Relaxed structures from a DFT study of these cases:
- an O vacancy with added NH near the interface of amorphous SiO2 on amorphous InGaZnO4
- an O vacancy near the interface of amorphous SiO2 on amorphous InGaZnO4

They can include metastable forms and reference structures, such as a clean host or a free molecule. Learned potentials proposed many of the starting structures, and made any amorphous part.

A periodic cell (Ga20HIn20NO149Si35Zn20), relaxed in r2SCAN:
246
Lattice="11 0 0 0 11 0 0 0 26.3236" pbc="T T T"
O 6.811 4.645 0.049
Si 9.343 10.151 0.076
O 7.663 10.01 0.182
O 9.771 0.633 0.387
O 6.706 1.958 0.384
O 1.555 7.494 0.43
Zn 0.5 5.763 0.522
Zn 8.809 2.198 0.621
O 4.59 3.783 0.573
Ga 6.305 0.206 0.717
O 2.12 2.509 0.75
O 2.1 10.416 0.793
In 5.241 5.882 0.921
O 9.57 6.039 0.95
O 10.161 9.159 1.121
N 5.933 7.86 1.378
Ga 1.108 8.845 1.792
Zn 2.996 3.866 1.996
In 9.152 7.613 2.049
H 6.757 7.917 1.975
In 1.962 1 2.233
O 9.049 3.268 2.199
O 1.062 4.766 2.18
Zn 4.801 9.186 2.524
O 6.164 10.849 2.482
O 4.26 5.359 2.724
O 2.735 8.389 2.801
Ga 10.706 3.62 2.864
O 0.008 7.537 3.126
O 0.838 10.266 3.145
O 6.03 2.822 3.177
O 3.64 10.819 3.232
O 0.477 2.033 3.313
O 3.177 2.477 3.43
Zn 7.89 2.483 3.504
O 8.228 8.543 3.62
Ga 5.576 4.491 3.773
Zn 3.721 6.984 3.785
Zn 7.489 10.306 3.828
O 7.03 5.614 3.928
Zn 0.848 5.918 3.903
In 5.091 1.135 3.979
Ga 2.377 9.787 4.105
O 8.641 0.827 4.239
O 5.17 8.212 4.329
O 10.396 4.555 4.497
In 10.728 0.623 4.666
Zn 6.846 7.379 4.891
In 9.999 8.206 4.894
O 2.442 6.146 4.962
Ga 2.639 2.211 5.189
O 6.267 10.868 5.285
O 1.838 0.561 5.372
In 8.427 4.944 5.391
O 4.801 4.567 5.451
O 7.349 3.134 5.579
O 2.664 8.998 5.703
O 8.593 6.977 5.837
O 10.611 9.881 5.818
O 4.343 1.874 5.9
Zn 5.109 9.316 5.988
O 0.221 6.993 6.141
O 10.171 1.87 6.315
O 1.917 3.56 6.266
Zn 10.917 3.666 6.316
Ga 3.207 4.979 6.303
In 7.976 1.21 6.356
Ga 1.939 7.515 6.525
Ga 5.686 3.484 6.72
O 6.254 7.927 6.993
In 2.034 10.482 7.23
O 9.494 4.78 7.286
O 3.062 6.383 7.464
O 8.205 10.504 7.535
O 6.191 1.812 7.615
O 6.639 4.893 7.649
Ga 10.062 6.605 7.563
O 4.288 10.137 7.565
Ga 4.558 0.957 7.667
Zn 10.075 9.841 7.705
O 4.051 3.892 7.904
Ga 7.555 8.819 7.922
O 2.792 1.264 8.178
O 1.611 8.615 8.18
Zn 10.417 1.667 8.335
O 9.26 8.111 8.293
Zn 5.696 6.591 8.382
O 0.383 0.007 8.473
O 8.544 2.216 8.457
Ga 2.442 3.03 8.457
Ga 8 4.015 8.601
O 0.607 3.249 8.755
O 0.405 6.139 8.817
Ga 6.88 1.445 9.405
In 2.318 6.965 9.416
O 4.381 7.624 9.511
O 6.875 9.062 9.633
O 5.077 0.701 9.685
Ga 10.81 4.649 9.688
In 4.794 9.604 9.742
Zn 4.883 4.1 9.842
O 6.666 3.281 9.924
O 8.972 4.913 9.919
Zn 0.973 9.656 9.983
O 3.171 3.031 10.253
O 6.284 6.068 10.427
O 3.498 5.553 10.588
O 2.877 10.117 10.744
O 10.337 10.328 10.83
O 7.708 0.686 10.87
In 8.394 9.609 10.926
In 3.181 1.122 10.975
O 1.406 8.011 11.096
Ga 7.94 5.84 11.213
O 0.562 4.965 11.345
Ga 4.79 6.726 11.329
O 9.787 2.536 11.403
Zn 2.395 4.258 11.539
O 8.968 7.301 11.66
Ga 10.588 0.904 11.789
In 7.75 2.661 11.809
O 1.29 1.597 11.947
O 4.772 8.491 12.058
In 0.154 6.909 12.346
O 5.718 2.506 12.35
Zn 10.582 3.84 12.621
O 7.62 4.645 12.585
In 2.705 8.936 12.734
O 7.585 9.464 12.842
O 3.614 1.108 13.06
O 4.577 5.718 13.089
O 9.931 0.067 13.372
O 2.193 6.865 13.394
Si 5.119 1.536 13.541
O 2.464 4.164 13.47
Ga 5.758 9.197 13.54
O 10.225 5.51 13.634
Zn 8.515 7.881 13.561
O 5.938 0.13 13.654
Zn 7.916 0.21 13.687
O 10.411 8.399 13.675
O 1.371 10.176 13.758
In 5.969 4.22 13.898
Si 3.12 5.622 13.904
In 1.899 2.017 13.977
O 8.217 2.103 13.993
O 10.859 2.688 14.144
Si 10.829 9.899 14.121
O 6.632 7.756 14.415
O 4.068 9.226 14.519
O 5.115 2.532 14.787
Si 9.459 2.552 14.964
Si 9.749 5.457 15.178
O 8.648 6.655 15.408
O 9.076 4.031 15.519
O 6.357 5.295 15.545
O 3.412 5.657 15.496
Si 6.992 6.731 15.634
O 10.33 10.036 15.675
O 2.115 2.026 15.955
O 0.034 5.684 16.115
Si 4.035 9.706 16.086
O 9.701 1.554 16.207
O 5.35 10.625 16.274
O 2.717 10.522 16.524
O 7.869 10.774 16.471
Si 9.476 0.011 16.636
Si 3.574 5.127 17.023
Si 2.45 1.02 17.139
O 4.379 3.751 17.071
O 6.644 7.4 17.061
O 4.219 8.475 17.105
Si 6.486 0.201 17.243
O 6.297 1.8 17.404
O 2.072 4.954 17.636
Si 0.553 5.506 17.622
Si 4.944 2.538 17.946
Si 5.25 7.508 17.886
O 3.766 1.429 18.017
O 4.433 6.124 17.979
O 1.228 0.988 18.201
O 9.912 10.76 18.161
O 0.522 6.989 18.278
O 10.547 4.542 18.459
O 6.431 10.544 18.724
Si 10.881 0.734 19.027
O 9.997 2.073 19.275
O 5.72 8.088 19.337
O 5.34 3.103 19.422
O 2.558 8.089 19.597
Si 10.289 3.585 19.738
Si 1.107 7.375 19.718
Si 5.825 9.623 19.899
O 4.288 9.969 20.301
O 0.248 0.053 20.436
O 3.1 4.045 20.393
O 0.12 8.408 20.474
O 0.628 3.489 20.625
O 1.28 6.026 20.586
Si 4.676 3.869 20.662
O 9.094 4.166 20.697
Si 3.286 8.83 20.848
O 5.252 5.375 20.874
Si 1.733 4.555 21.056
Si 0.565 9.738 21.302
O 6.662 9.824 21.261
O 4.012 7.676 21.741
O 2.134 9.589 21.69
O 4.903 3.022 22.023
Si 4.958 6.411 22.082
Si 8.775 4.012 22.278
O 7.483 3.083 22.505
O 6.406 6.964 22.499
O 1.856 4.609 22.657
O 10.775 9.831 22.683
Si 6.71 10.408 22.79
O 6.039 0.877 22.921
O 8.831 8.066 22.87
Si 6.061 2.481 23.006
O 10.102 3.442 23.002
O 8.485 5.441 23.072
O 8.295 10.642 23.093
O 4.271 5.551 23.297
Si 7.788 6.919 23.285
Si 9.392 9.506 23.401
O 6.06 9.393 23.842
Si 2.811 5.079 23.853
O 5.748 2.988 24.52
O 2.172 6.427 24.523
Si 10.507 3.45 24.574
O 0.671 2.367 24.84
O 2.861 3.78 24.845
O 7.538 6.981 24.904
O 2.808 9.142 25.013
O 9.704 9.468 24.976
O 2.918 0.968 25.114
O 10.857 4.939 25.162
O 9.065 3.202 25.323
Si 2.179 2.409 25.451
Si 2.683 7.589 25.541
In 8.644 5.284 25.627
In 6.078 8.525 25.659
O 4.219 7.165 25.886
Si 3.138 10.516 25.853
Si 5.913 3.282 26.106
O 4.738 10.415 26.32

A periodic cell (Ga20HIn20NO149Si35Zn20, charge +1, net moment 1 μB), relaxed in r2SCAN:
246
Lattice="11 0 0 0 11 0 0 0 26.3236" pbc="T T T"
O 4.818 10.248 0.004
Si 9.27 9.969 0.149
O 7.562 9.717 0.207
O 6.777 1.793 0.356
O 4.708 3.607 0.497
O 9.528 0.435 0.64
Zn 0.536 5.714 0.553
O 1.643 7.437 0.558
Zn 8.846 2.149 0.675
O 2.187 2.522 0.737
Ga 6.347 0.074 0.754
In 5.383 5.597 0.809
O 2.163 10.428 0.82
O 9.634 5.954 0.924
O 10.078 8.934 1.129
N 6.769 7.063 1.611
Ga 0.967 8.699 1.928
Zn 2.91 3.885 2.07
In 8.899 7.451 2.054
In 1.899 1.007 2.207
O 8.999 3.258 2.233
O 1.04 4.731 2.239
H 6.282 7.516 2.397
O 6.063 10.73 2.501
O 4.277 5.331 2.619
Zn 4.577 9.405 2.79
Ga 10.658 3.611 2.894
O 2.692 8.452 2.874
O 10.918 7.453 3.123
O 0.731 10.233 3.136
O 5.999 2.825 3.159
O 0.399 1.986 3.285
O 3.494 10.942 3.34
O 3.111 2.525 3.477
Zn 7.855 2.469 3.542
Zn 3.656 6.94 3.704
O 8.216 8.554 3.731
Ga 5.548 4.497 3.773
O 7.01 5.625 3.941
Zn 7.395 10.264 3.935
In 5.035 1.202 4.026
Zn 0.764 5.888 4.003
O 5.168 8.131 4.185
Ga 2.221 9.873 4.202
O 8.543 0.804 4.306
O 10.345 4.508 4.538
In 10.643 0.612 4.681
O 2.436 6.121 4.928
In 9.971 8.211 4.883
Zn 6.853 7.399 4.958
Ga 2.581 2.212 5.224
O 6.067 10.81 5.263
O 1.772 0.557 5.4
O 4.777 4.576 5.441
In 8.384 4.922 5.438
O 7.293 3.125 5.572
O 2.735 9 5.708
O 10.728 9.837 5.809
O 4.292 1.906 5.936
O 8.613 6.939 5.888
Zn 4.973 9.271 5.983
O 0.224 6.97 6.098
O 10.15 1.851 6.344
O 1.881 3.573 6.293
Ga 3.18 4.989 6.296
In 7.981 1.266 6.431
Zn 10.888 3.651 6.39
Ga 1.923 7.535 6.522
Ga 5.629 3.486 6.74
O 6.211 7.927 6.932
O 9.465 4.759 7.312
O 8.225 10.43 7.343
In 2.002 10.483 7.278
O 3.057 6.404 7.443
Ga 10.03 6.604 7.527
O 6.157 1.802 7.628
O 6.622 4.899 7.625
O 4.237 10.133 7.612
Ga 4.518 0.949 7.688
Zn 10.079 9.802 7.676
O 4.024 3.913 7.905
Ga 7.528 8.816 7.882
O 1.557 8.605 8.15
O 2.747 1.283 8.17
O 9.229 8.103 8.286
Zn 10.383 1.655 8.403
Zn 5.651 6.59 8.364
O 8.505 2.213 8.469
Ga 2.406 3.047 8.456
O 0.336 10.99 8.504
Ga 7.961 4.024 8.624
O 0.564 3.254 8.752
O 0.389 6.135 8.773
Ga 6.793 1.477 9.448
In 2.287 6.976 9.405
O 4.355 7.634 9.488
O 6.856 9.132 9.579
O 5.013 0.724 9.703
Ga 10.776 4.673 9.677
In 4.763 9.612 9.776
O 6.623 3.311 9.926
Zn 4.837 4.115 9.865
O 8.943 4.923 9.927
Zn 0.917 9.674 10.026
O 3.126 3.044 10.246
O 6.27 6.101 10.412
O 3.472 5.565 10.575
O 2.83 10.129 10.742
O 7.66 0.704 10.865
In 8.35 9.635 10.934
O 10.292 10.353 10.869
In 3.126 1.137 10.986
O 1.369 8.016 11.078
Ga 7.916 5.856 11.22
O 0.527 4.989 11.333
Ga 4.77 6.738 11.317
O 9.757 2.539 11.412
Zn 2.352 4.278 11.529
O 8.944 7.32 11.66
Ga 10.556 0.917 11.845
In 7.73 2.658 11.842
O 1.256 1.621 11.962
O 4.759 8.521 12.016
O 5.686 2.519 12.334
In 0.126 6.93 12.353
Zn 10.555 3.86 12.617
O 7.595 4.654 12.582
In 2.683 8.95 12.727
O 7.573 9.489 12.857
O 3.583 1.117 13.057
O 4.555 5.736 13.064
O 9.905 0.079 13.425
O 2.175 6.883 13.374
Si 5.091 1.545 13.525
O 2.443 4.181 13.455
Ga 5.742 9.209 13.518
O 5.915 0.144 13.634
O 10.221 5.524 13.645
Zn 8.499 7.899 13.562
O 10.394 8.414 13.7
O 1.353 10.19 13.744
Zn 7.892 0.208 13.79
In 5.936 4.23 13.889
Si 3.101 5.64 13.883
In 1.883 2.047 13.99
O 8.196 2.119 14.015
O 10.837 2.707 14.139
Si 10.824 9.911 14.15
O 6.595 7.737 14.364
O 4.049 9.224 14.485
O 5.086 2.539 14.772
Si 9.446 2.576 14.975
Si 9.735 5.482 15.187
O 8.621 6.674 15.387
O 9.067 4.055 15.531
O 6.34 5.293 15.535
O 3.401 5.664 15.471
Si 6.964 6.735 15.599
O 10.377 10.06 15.72
O 2.082 2.045 15.969
O 0 5.727 16.143
Si 4.02 9.704 16.053
O 9.707 1.585 16.22
O 5.359 10.594 16.226
O 7.887 10.789 16.401
O 2.717 10.541 16.486
Si 9.491 0.041 16.648
O 4.372 3.741 17.032
Si 3.562 5.113 16.99
O 6.609 7.423 17.011
Si 2.442 1.023 17.132
O 4.176 8.469 17.071
Si 6.494 0.19 17.183
O 6.294 1.785 17.356
O 2.064 4.931 17.604
Si 0.569 5.541 17.631
Si 5.215 7.5 17.838
Si 4.948 2.531 17.903
O 4.415 6.111 17.948
O 3.769 1.425 17.998
O 1.236 0.956 18.211
O 9.873 10.822 18.194
O 0.619 7.033 18.267
O 10.575 4.61 18.52
O 6.456 10.514 18.652
Si 10.89 0.757 19.055
O 10.062 2.128 19.322
O 5.698 8.06 19.289
O 5.361 3.115 19.37
O 2.65 8.133 19.616
Si 1.194 7.421 19.709
Si 10.343 3.639 19.79
Si 5.896 9.582 19.835
O 3.128 4.054 20.382
O 4.411 9.977 20.373
O 0.259 0.076 20.47
O 0.198 8.443 20.468
Si 4.709 3.887 20.608
O 1.357 6.076 20.583
O 0.665 3.561 20.706
O 9.145 4.21 20.76
O 5.274 5.397 20.829
Si 3.37 8.854 20.883
Si 1.8 4.617 21.079
O 6.858 9.705 21.123
Si 0.629 9.761 21.315
O 2.204 9.627 21.699
O 4.074 7.678 21.781
O 4.959 3.061 21.978
Si 5.042 6.413 22.058
Si 8.851 3.993 22.333
O 6.52 6.936 22.433
O 7.541 3.094 22.542
O 6.133 0.842 22.561
Si 6.796 10.375 22.606
O 1.981 4.741 22.678
O 10.85 9.802 22.715
Si 6.113 2.408 22.884
O 8.914 8.022 22.938
O 10.171 3.394 23.039
O 8.346 10.599 23.054
O 8.565 5.404 23.201
O 4.437 5.56 23.334
Si 7.844 6.89 23.308
Si 9.455 9.491 23.41
O 6.018 9.447 23.657
Si 2.986 5.04 23.884
O 5.758 2.666 24.446
Si 10.644 3.378 24.594
O 0.814 2.287 24.81
O 3.022 3.677 24.771
O 2.465 6.307 24.776
O 7.481 6.973 24.913
O 9.709 9.504 24.996
O 2.897 9.054 25.092
O 3.067 0.914 25.151
O 0.002 4.874 25.151
Si 2.314 2.359 25.442
O 9.243 3.097 25.394
In 6.06 8.527 25.422
In 8.754 5.202 25.595
Si 2.822 7.553 25.738
Si 3.2 10.462 25.901
Si 5.992 3.071 25.986
O 6.898 4.445 26.116
O 4.426 7.291 26.202

A periodic cell (Ga20HIn20NO149Si35Zn20, charge +1, net moment 1 μB), relaxed in r2SCAN:
246
Lattice="11 0 0 0 11 0 0 0 26.3236" pbc="T T T"
Si 9.367 10.123 0.097
O 7.675 10.029 0.168
O 4.705 10.282 0.207
O 6.738 1.887 0.405
O 9.837 0.569 0.523
O 1.58 7.454 0.539
Zn 8.852 2.141 0.623
O 4.664 3.73 0.583
Zn 0.515 5.749 0.558
Ga 6.295 0.156 0.745
O 2.133 2.508 0.749
O 2.036 10.401 0.834
In 5.435 5.759 0.92
O 9.631 5.951 1.027
O 10.066 9.036 1.119
N 6.736 7.444 1.227
In 8.799 7.549 1.945
Ga 0.937 8.777 1.864
Zn 3.014 3.888 1.979
H 6.282 7.925 2.01
In 1.827 1.02 2.202
O 9.069 3.219 2.211
O 1.087 4.742 2.227
O 6.057 10.817 2.518
Zn 4.516 9.479 2.63
O 4.306 5.416 2.683
Ga 10.696 3.645 2.897
O 2.665 8.5 2.852
O 10.915 7.521 3.095
O 6.031 2.882 3.199
O 0.698 10.295 3.165
O 3.457 10.987 3.333
O 0.49 2.078 3.439
Zn 7.873 2.478 3.484
O 3.178 2.578 3.455
Zn 3.666 7.026 3.707
O 8.188 8.571 3.72
Ga 5.554 4.547 3.804
Zn 0.801 5.953 3.878
Zn 7.378 10.295 3.906
In 5.017 1.247 3.992
O 7.016 5.661 3.977
O 5.145 8.271 4.159
Ga 2.207 9.884 4.184
O 8.548 0.832 4.275
O 10.351 4.576 4.528
In 10.63 0.627 4.709
In 9.963 8.211 4.847
O 2.414 6.191 4.926
Zn 6.826 7.445 4.873
Ga 2.542 2.248 5.152
O 6.111 10.928 5.297
O 1.767 0.594 5.434
In 8.396 4.972 5.412
O 4.768 4.63 5.468
O 7.273 3.18 5.648
O 2.708 9.034 5.714
O 10.716 9.835 5.807
O 4.259 1.941 5.933
O 8.6 6.996 5.945
Zn 4.978 9.334 5.924
O 0.192 7.009 6.142
O 10.073 1.898 6.341
O 1.863 3.584 6.285
Zn 10.861 3.685 6.338
Ga 3.145 5.016 6.263
In 7.883 1.259 6.386
Ga 1.901 7.553 6.498
Ga 5.618 3.519 6.741
O 6.181 7.955 6.888
O 9.415 4.773 7.327
O 8.241 10.442 7.292
In 2.014 10.507 7.266
O 3.015 6.41 7.441
Ga 9.988 6.641 7.543
Ga 4.523 0.988 7.621
O 4.261 10.174 7.591
O 6.132 1.851 7.7
O 6.552 4.905 7.732
Zn 10.081 9.824 7.664
Ga 7.517 8.838 7.797
O 3.989 3.926 7.895
O 1.563 8.633 8.176
O 2.788 1.274 8.279
Zn 10.351 1.674 8.336
Zn 5.631 6.633 8.32
Ga 2.382 3.06 8.42
O 9.192 8.141 8.374
O 0.346 0.035 8.466
O 8.466 2.192 8.552
Ga 7.962 4.021 8.602
O 0.549 3.259 8.725
O 0.33 6.156 8.818
In 2.27 6.96 9.388
O 4.343 7.66 9.464
O 6.85 9.219 9.498
Ga 6.812 1.48 9.553
Ga 10.779 4.647 9.7
In 4.766 9.63 9.734
O 5.069 0.713 9.807
Zn 4.824 4.136 9.765
O 6.595 3.325 10.024
O 8.932 4.867 9.963
Zn 0.935 9.631 9.956
O 3.112 3.071 10.235
O 6.318 6.231 10.392
O 3.526 5.579 10.542
O 2.826 10.099 10.717
O 10.247 10.283 10.713
In 3.083 1.122 10.822
In 8.435 9.326 10.8
O 7.725 0.809 11.068
O 1.392 8.004 11.092
Ga 7.935 5.906 11.166
O 0.606 4.98 11.314
Ga 4.781 6.786 11.267
O 9.888 2.619 11.377
Ga 10.472 0.88 11.631
Zn 2.468 4.297 11.559
O 9.015 7.317 11.618
In 7.874 2.861 11.81
O 1.224 1.428 11.868
O 4.749 8.528 12.027
In 0.189 6.871 12.355
O 5.734 2.623 12.5
O 7.584 4.789 12.589
Zn 10.887 3.774 12.686
In 2.692 8.967 12.701
O 7.518 9.383 12.689
O 3.603 1.076 12.937
O 4.538 5.814 13.06
Zn 7.87 0.272 13.166
O 9.9 0.045 13.256
O 2.396 4.279 13.449
O 2.171 6.973 13.446
Si 5.066 1.462 13.478
Ga 5.752 9.175 13.521
O 5.931 0.118 13.619
O 10.28 5.457 13.617
Zn 8.513 7.909 13.563
O 10.414 8.401 13.625
In 5.938 4.4 13.837
O 1.326 10.238 13.807
In 1.72 1.462 13.932
O 8.222 2.1 13.872
Si 3.079 5.69 13.901
Si 10.748 9.908 14.082
O 10.887 2.562 14.176
O 6.662 7.799 14.466
O 4.053 9.247 14.494
O 5.116 2.584 14.67
Si 9.424 2.493 14.909
Si 9.773 5.408 15.153
O 9.069 3.988 15.443
O 8.677 6.624 15.358
O 6.365 5.31 15.546
O 3.456 5.677 15.478
O 10.24 10.032 15.617
Si 7.038 6.736 15.656
O 2.398 1.847 15.767
O 0.029 5.614 16.128
Si 4.045 9.637 16.094
O 9.571 1.512 16.175
O 5.318 10.613 16.282
O 2.718 10.395 16.612
O 7.828 10.662 16.605
Si 9.412 10.973 16.642
O 4.403 3.69 16.975
Si 3.608 5.089 16.987
O 4.288 8.365 17.038
Si 2.51 0.954 17.09
O 6.721 7.34 17.113
Si 6.446 0.155 17.295
O 6.28 1.767 17.387
O 2.11 4.898 17.593
Si 0.584 5.44 17.626
Si 4.942 2.521 17.94
Si 5.294 7.435 17.896
O 1.199 1.082 18.017
O 3.765 1.409 18.026
O 4.489 6.04 17.971
O 9.974 10.724 18.126
O 0.554 6.925 18.276
O 10.619 4.458 18.482
O 6.323 10.545 18.788
Si 10.96 0.704 18.963
O 10.065 2.006 19.313
O 5.704 8.046 19.343
O 5.319 3.135 19.39
Si 1.085 7.327 19.736
O 2.565 7.991 19.65
Si 10.36 3.517 19.775
Si 5.781 9.567 19.946
O 0.481 10.996 20.307
O 3.13 4.132 20.424
O 0.098 8.393 20.445
O 4.249 9.89 20.371
O 1.189 5.992 20.634
O 0.688 3.446 20.69
Si 4.7 3.883 20.667
O 9.132 4.074 20.697
O 5.347 5.352 20.913
Si 3.276 8.725 20.916
Si 1.748 4.564 21.117
Si 0.589 9.71 21.267
O 6.638 9.713 21.301
O 4.042 7.593 21.797
O 2.11 9.446 21.77
O 4.923 2.994 21.998
Si 5.043 6.371 22.134
Si 8.813 3.94 22.279
O 7.504 3.034 22.534
O 6.48 6.966 22.536
O 10.719 9.941 22.584
O 1.926 4.669 22.712
O 6.005 0.817 22.837
Si 6.672 10.344 22.813
O 8.912 8.055 22.875
Si 6.068 2.413 22.976
O 10.139 3.37 23.009
O 8.564 5.399 23.008
O 8.246 10.604 23.126
Si 7.898 6.869 23.261
O 4.391 5.5 23.366
Si 9.408 9.526 23.388
Si 2.926 5.022 23.916
O 6.011 9.392 23.923
O 5.734 2.836 24.51
Si 10.578 3.388 24.573
O 2.369 6.321 24.73
O 0.746 2.297 24.815
O 2.966 3.668 24.823
O 7.673 6.914 24.88
O 9.758 9.534 24.96
O 2.843 9.064 25.111
O 2.996 0.893 25.186
O 10.935 4.878 25.162
O 9.152 3.129 25.344
Si 2.241 2.341 25.452
In 8.751 5.227 25.67
Si 2.774 7.542 25.721
In 6.256 8.426 25.675
Si 3.134 10.443 25.948
Si 5.951 3.187 26.07
O 4.321 7.246 26.201
O 6.888 4.522 26.253

A periodic cell (Ga20HIn20NO149Si35Zn20), relaxed in r2SCAN:
246
Lattice="11 0 0 0 11 0 0 0 26.3236" pbc="T T T"
O 7.706 10.002 0.084
Si 9.378 10.06 0.07
O 9.95 0.512 0.3
O 7.017 1.843 0.32
O 4.615 3.05 0.34
In 4.533 5.158 0.35
O 1.351 7.603 0.427
Zn 9.048 2.083 0.622
Ga 6.417 0.176 0.73
Zn 0.22 5.948 0.681
O 2.202 10.634 0.822
O 2.086 2.736 0.912
O 9.295 6.123 1.093
O 9.917 9.069 1.269
N 6.295 8.02 1.417
H 5.858 7.123 1.632
In 8.4 7.715 1.976
Ga 0.73 8.661 2.008
O 8.984 3.214 2.176
In 1.912 1.036 2.258
O 0.844 4.864 2.291
Zn 2.599 3.979 2.42
O 4.203 5.265 2.466
O 6.282 10.959 2.518
Zn 5.156 9.254 2.65
O 2.432 8.265 2.824
Ga 10.564 3.637 2.948
O 5.97 2.839 3.144
O 10.733 7.466 3.152
O 0.776 10.278 3.163
O 3.699 10.718 3.237
O 0.41 2.061 3.331
Zn 7.811 2.443 3.479
O 3.102 2.454 3.527
Zn 3.604 6.948 3.604
Ga 5.536 4.536 3.664
O 6.973 5.66 3.936
O 8.073 8.582 3.855
In 5.028 1.162 3.979
Ga 2.372 9.709 4.015
Zn 7.461 10.363 4.01
Zn 0.637 5.982 4.067
O 8.616 0.871 4.33
O 5.048 8.116 4.274
O 10.26 4.508 4.592
In 10.718 0.611 4.7
O 2.414 6.039 4.829
In 9.884 8.228 4.891
Zn 6.76 7.383 4.974
Ga 2.602 2.204 5.298
O 6.085 10.838 5.299
O 1.81 0.57 5.393
O 4.758 4.569 5.363
In 8.307 4.937 5.457
O 7.275 3.113 5.573
O 2.671 9.01 5.676
O 10.641 9.846 5.838
O 4.335 1.917 5.934
O 8.591 6.936 5.957
Zn 4.944 9.284 5.951
O 0.208 6.973 6.077
Ga 3.177 5.013 6.23
O 1.881 3.582 6.325
In 8.007 1.284 6.437
O 10.186 1.841 6.378
Zn 10.864 3.658 6.373
Ga 1.888 7.566 6.514
Ga 5.614 3.469 6.674
O 6.198 7.935 6.947
In 1.991 10.492 7.224
O 9.448 4.752 7.333
O 3.026 6.412 7.393
O 8.191 10.477 7.441
Ga 9.989 6.616 7.504
O 6.167 1.804 7.639
O 6.615 4.89 7.597
O 4.225 10.127 7.592
Ga 4.538 0.938 7.671
Zn 10.055 9.838 7.707
O 4.039 3.936 7.881
Ga 7.518 8.82 7.882
O 2.764 1.291 8.145
O 1.566 8.617 8.15
Zn 5.658 6.578 8.343
O 9.223 8.123 8.31
Zn 10.408 1.67 8.41
Ga 2.418 3.062 8.421
O 8.52 2.215 8.481
O 0.358 10.998 8.509
Ga 7.96 4.021 8.605
O 0.583 3.261 8.775
O 0.363 6.158 8.762
Ga 6.812 1.462 9.43
In 2.281 6.961 9.376
O 4.349 7.614 9.473
O 6.838 9.092 9.591
O 5.024 0.702 9.7
Ga 10.767 4.684 9.654
In 4.753 9.596 9.738
Zn 4.845 4.108 9.818
O 6.629 3.301 9.922
O 8.934 4.901 9.938
Zn 0.934 9.659 9.995
O 3.144 3.037 10.225
O 6.263 6.081 10.403
O 3.457 5.558 10.561
O 2.841 10.117 10.738
O 7.671 0.692 10.863
In 8.356 9.616 10.899
O 10.302 10.325 10.858
In 3.143 1.128 10.957
O 1.379 8.004 11.07
Ga 7.909 5.845 11.211
O 0.526 4.982 11.318
Ga 4.761 6.723 11.296
O 9.771 2.523 11.411
Zn 2.35 4.257 11.505
O 8.947 7.301 11.654
Ga 10.569 0.897 11.817
In 7.742 2.665 11.811
O 1.27 1.599 11.949
O 4.756 8.493 12.023
O 5.709 2.495 12.336
In 0.13 6.912 12.334
Zn 10.576 3.843 12.608
O 7.597 4.649 12.582
In 2.689 8.934 12.711
O 7.57 9.473 12.826
O 3.597 1.101 13.04
O 4.556 5.712 13.052
O 9.918 0.065 13.404
O 2.441 4.161 13.439
O 2.178 6.866 13.371
Si 5.101 1.525 13.521
Zn 8.503 7.891 13.545
Ga 5.747 9.191 13.512
O 10.238 5.507 13.645
O 5.922 0.124 13.659
Zn 7.901 0.207 13.712
O 10.398 8.397 13.68
O 1.363 10.169 13.742
In 5.94 4.213 13.877
Si 3.102 5.618 13.869
In 1.895 2.019 13.979
O 8.208 2.107 13.997
O 10.852 2.689 14.134
Si 10.828 9.893 14.129
O 6.622 7.736 14.372
O 4.063 9.219 14.49
O 5.084 2.524 14.765
Si 9.457 2.554 14.961
Si 9.751 5.461 15.186
O 8.638 6.651 15.397
O 9.082 4.032 15.526
O 6.348 5.284 15.521
O 3.406 5.64 15.459
Si 6.982 6.72 15.6
O 10.37 10.033 15.695
O 2.075 2.005 15.965
O 0.017 5.699 16.148
Si 4.031 9.676 16.064
O 9.707 1.555 16.204
O 5.369 10.553 16.288
O 7.888 10.757 16.429
O 2.731 10.516 16.503
Si 9.491 0.011 16.63
O 4.398 3.718 17.003
Si 3.584 5.087 16.975
O 6.618 7.4 17.017
Si 2.45 1 17.14
O 4.169 8.419 17.057
Si 6.512 0.157 17.231
O 6.303 1.754 17.381
O 2.091 4.887 17.597
Si 0.589 5.48 17.631
Si 5.221 7.478 17.841
Si 4.959 2.522 17.904
O 4.43 6.08 17.945
O 3.771 1.426 18.003
O 1.251 0.921 18.23
O 9.892 10.773 18.166
O 0.621 6.949 18.315
O 10.603 4.523 18.494
O 6.511 10.501 18.716
Si 10.892 0.699 19.049
O 10.066 2.067 19.321
O 5.691 8.055 19.287
O 5.372 3.147 19.351
O 2.632 8.134 19.594
Si 1.225 7.343 19.743
Si 10.356 3.578 19.78
Si 5.892 9.565 19.874
O 4.384 10.002 20.311
O 3.146 3.874 20.513
O 0.208 8.328 20.524
O 0.209 10.982 20.453
Si 4.746 3.852 20.645
O 1.493 6.002 20.606
O 0.672 3.503 20.703
O 9.174 4.173 20.738
Si 3.347 8.889 20.845
O 5.178 5.405 20.851
Si 1.82 4.518 21.133
O 6.771 9.62 21.224
Si 0.598 9.691 21.324
O 4.064 7.739 21.745
O 2.184 9.644 21.674
O 5.16 3.021 21.959
Si 4.996 6.463 22.057
Si 8.877 3.936 22.315
O 7.75 2.796 22.447
O 6.481 6.949 22.403
O 6.11 0.708 22.696
O 1.943 4.635 22.749
O 10.818 9.731 22.715
Si 6.754 10.223 22.749
Si 6.27 2.292 22.861
O 8.935 7.879 22.93
O 10.243 3.552 23.082
O 8.361 5.282 23.11
O 8.317 10.429 23.162
O 4.325 5.681 23.348
Si 7.795 6.805 23.292
Si 9.462 9.334 23.455
O 6.008 9.285 23.814
Si 2.824 5.331 23.885
O 5.984 2.719 24.389
O 2.178 6.711 24.438
Si 10.623 3.652 24.66
O 0.902 2.697 24.909
O 7.45 6.897 24.89
O 9.798 9.29 25.028
O 2.971 4.22 25.13
O 3.04 1.197 25.215
O 10.796 5.17 25.235
O 2.896 9.259 25.154
O 9.21 3.257 25.42
Si 2.363 2.649 25.642
Si 2.577 7.732 25.654
In 6.069 8.482 25.668
In 8.506 5.244 25.776
Si 3.237 10.698 25.927
Si 6.064 2.972 25.968
O 6.573 4.528 26.246
O 4.052 7.117 26.158
O 4.852 10.495 26.299
